Relaxed crystal structures

BaIr(PO4)2 (C2/m), relaxed in r2SCAN+rVV10:
{"group": "C2/m", "cell": {"a": 7.939, "b": 5.22, "c": 7.781, "beta": 96.12}, "sites": [["Ba", "2a", 0, 0, 0], ["Ir", "2c", 0, 0, 0.5], ["P", "4i", 0.3775, 0, 0.702], ["O", "4i", 0.2464, 0, 0.5414], ["O", "4i", 0.3157, 0, 0.8791], ["O", "8j", 0.01, 0.2575, 0.3099]]}

P2O5 (P21/m), relaxed in r2SCAN+rVV10:
{"group": "P2_1/m", "cell": {"a": 4.797, "b": 4.891, "c": 6.984, "beta": 98.67}, "sites": [["P", "2e", 0.2555, 0.25, 0.8445], ["P", "2e", 0.0932, 0.25, 0.254], ["O", "2e", 0.1138, 0.25, 0.0323], ["O", "2e", 0.5614, 0.25, 0.8737], ["O", "2e", 0.3478, 0.25, 0.3928], ["O", "4f", 0.1122, -0.0004, 0.7274]]}

P2O5 (C2/m), relaxed in r2SCAN+rVV10:
{"group": "C2/m", "cell": {"a": 14.58, "b": 4.886, "c": 4.815, "beta": 92.93}, "sites": [["P", "4i", 0.177, 0, 0.7038], ["P", "4i", 0.3713, 0, 0.9827], ["O", "4i", 0.2653, 0, 0.9011], ["O", "4i", 0.1902, 0, 0.4071], ["O", "4i", 0.4336, 0, 0.7597], ["O", "8j", 0.1201, 0.2492, 0.8098]]}

P2O5 (P21/m), relaxed in r2SCAN+rVV10:
{"group": "P2_1/m", "cell": {"a": 4.811, "b": 4.885, "c": 7.168, "beta": 102.12}, "sites": [["P", "2e", 0.6653, 0.25, 0.8483], ["P", "2e", 0.0432, 0.25, 0.2513], ["O", "2e", 0.9062, 0.25, 0.032], ["O", "2e", 0.3746, 0.25, 0.8753], ["O", "2e", 0.857, 0.25, 0.3844], ["O", "4f", 0.7419, -0.0011, 0.7316]]}

P2O5 (P21/m), relaxed in r2SCAN+rVV10:
{"group": "P2_1/m", "cell": {"a": 4.804, "b": 4.888, "c": 13.922, "beta": 91.79}, "sites": [["P", "2e", 0.8378, 0.25, 0.1715], ["P", "2e", 0.1089, 0.25, 0.3745], ["O", "2e", 0.0305, 0.25, 0.2642], ["O", "2e", 0.5402, 0.25, 0.1862], ["O", "2e", 0.8872, 0.25, 0.4418], ["P", "2e", 0.4286, 0.75, 0.325], ["P", "2e", 0.1588, 0.75, 0.1219], ["O", "2e", 0.238, 0.75, 0.232], ["O", "2e", 0.7271, 0.75, 0.3116], ["O", "2e", 0.3767, 0.75, 0.0532], ["O", "4f", 0.949, -0.0003, 0.1129], ["O", "4f", 0.3197, 0.0012, 0.3833]]}

PO (P-1), relaxed in r2SCAN+rVV10:
{"group": "P-1", "cell": {"a": 4.7, "b": 9.803, "c": 13.198, "alpha": 91.64, "beta": 87.03, "gamma": 90}, "sites": [["P", "2i", 0.2923, 0.1224, 0.9153], ["P", "2i", 0.2928, 0.6211, 0.9148], ["P", "2i", 0.0288, 0.1302, 0.133], ["P", "2i", 0.034, 0.6301, 0.1324], ["O", "2i", 0.0981, 0.1257, 0.0151], ["O", "2i", 0.0979, 0.6254, 0.0143], ["O", "2i", 0.5967, 0.1237, 0.929], ["O", "2i", 0.5972, 0.6208, 0.9282], ["O", "2i", 0.2619, 0.1327, 0.1996], ["O", "2i", 0.2702, 0.6327, 0.1977], ["O", "2i", 0.1831, -0.0054, 0.854], ["O", "2i", 0.1776, 0.244, 0.8537], ["O", "2i", 0.1779, 0.4946, 0.8533], ["O", "2i", 0.1834, 0.7443, 0.8536], ["P", "2i", 1.1045, -0.0028, 0.4212], ["P", "2i", 1.1068, 0.33, 0.4182], ["P", "2i", 1.1, 0.6637, 0.4242], ["P", "2i", 0.4219, 0.1633, 0.4223], ["P", "2i", 0.4184, 0.498, 0.4211], ["P", "2i", 0.4174, 0.8296, 0.4198]]}

PO (Cmce), relaxed in r2SCAN+rVV10:
{"group": "Cmce", "cell": {"a": 4.994, "b": 8.061, "c": 6.432}, "sites": [["P", "8f", 0, 0.9002, 0.1225], ["O", "8e", 0.25, -0.0129, 0.25]]}

PO (P-3m1), relaxed in r2SCAN+rVV10:
{"group": "P-3m1", "cell": {"a": 3.546, "c": 6.225}, "sites": [["P", "2d", "1/3", "2/3", 0.0867], ["O", "2d", "1/3", "2/3", 0.3228]]}

PO (P-1), relaxed in r2SCAN+rVV10:
{"group": "P-1", "cell": {"a": 4.696, "b": 9.802, "c": 25.751, "alpha": 88.18, "beta": 83.88, "gamma": 90}, "sites": [["P", "2i", 0.4035, 0.1171, 0.0944], ["P", "2i", 0.4035, 0.6172, 0.0937], ["P", "2i", 0.0974, 0.1078, 0.2058], ["P", "2i", 0.1037, 0.6079, 0.2053], ["O", "2i", 0.1921, 0.1129, 0.1454], ["O", "2i", 0.1914, 0.6129, 0.1447], ["O", "2i", 0.7062, 0.1165, 0.1013], ["O", "2i", 0.7063, 0.6166, 0.1006], ["O", "2i", 0.3161, 0.1048, 0.241], ["O", "2i", 0.327, 0.605, 0.2395], ["P", "2i", 0.7841, 0.3607, 0.1801], ["P", "2i", 0.7841, 0.8592, 0.1801], ["P", "2i", 0.0886, 0.3691, 0.0682], ["P", "2i", 0.0885, 0.8695, 0.0682], ["O", "2i", 0.9922, 0.3644, 0.1286], ["O", "2i", 0.9921, 0.8641, 0.1286], ["O", "2i", 0.4812, 0.3621, 0.1734], ["O", "2i", 0.4811, 0.8589, 0.1734], ["O", "2i", 0.8733, 0.3716, 0.0323], ["O", "2i", 0.8731, 0.873, 0.0323], ["O", "2i", 0.305, 0.9943, 0.0628], ["O", "2i", 0.305, 0.2451, 0.0628], ["O", "2i", 0.3045, 0.4942, 0.0623], ["O", "2i", 0.3044, 0.7454, 0.0623], ["O", "2i", 0.883, 0.9821, 0.2117], ["O", "2i", 0.8832, 0.2325, 0.2117], ["O", "2i", 0.8893, 0.482, 0.2118], ["O", "2i", 0.8894, 0.7326, 0.2118], ["P", "2i", 0.1359, 0.929, 0.3548], ["P", "2i", 0.1362, 0.262, 0.3548], ["P", "2i", 0.13, 0.5954, 0.3563], ["P", "2i", 0.4531, 0.0955, 0.3549], ["P", "2i", 0.4486, 0.4296, 0.3545], ["P", "2i", 0.4485, 0.7615, 0.3544], ["P", "2i", 0.9032, 0.9221, 0.4363], ["P", "2i", 0.9035, 0.2552, 0.4363], ["P", "2i", 0.9021, 0.5887, 0.4377], ["P", "2i", 0.5868, 0.0888, 0.4363], ["P", "2i", 0.5877, 0.4218, 0.4358], ["P", "2i", 0.5872, 0.7556, 0.4358]]}
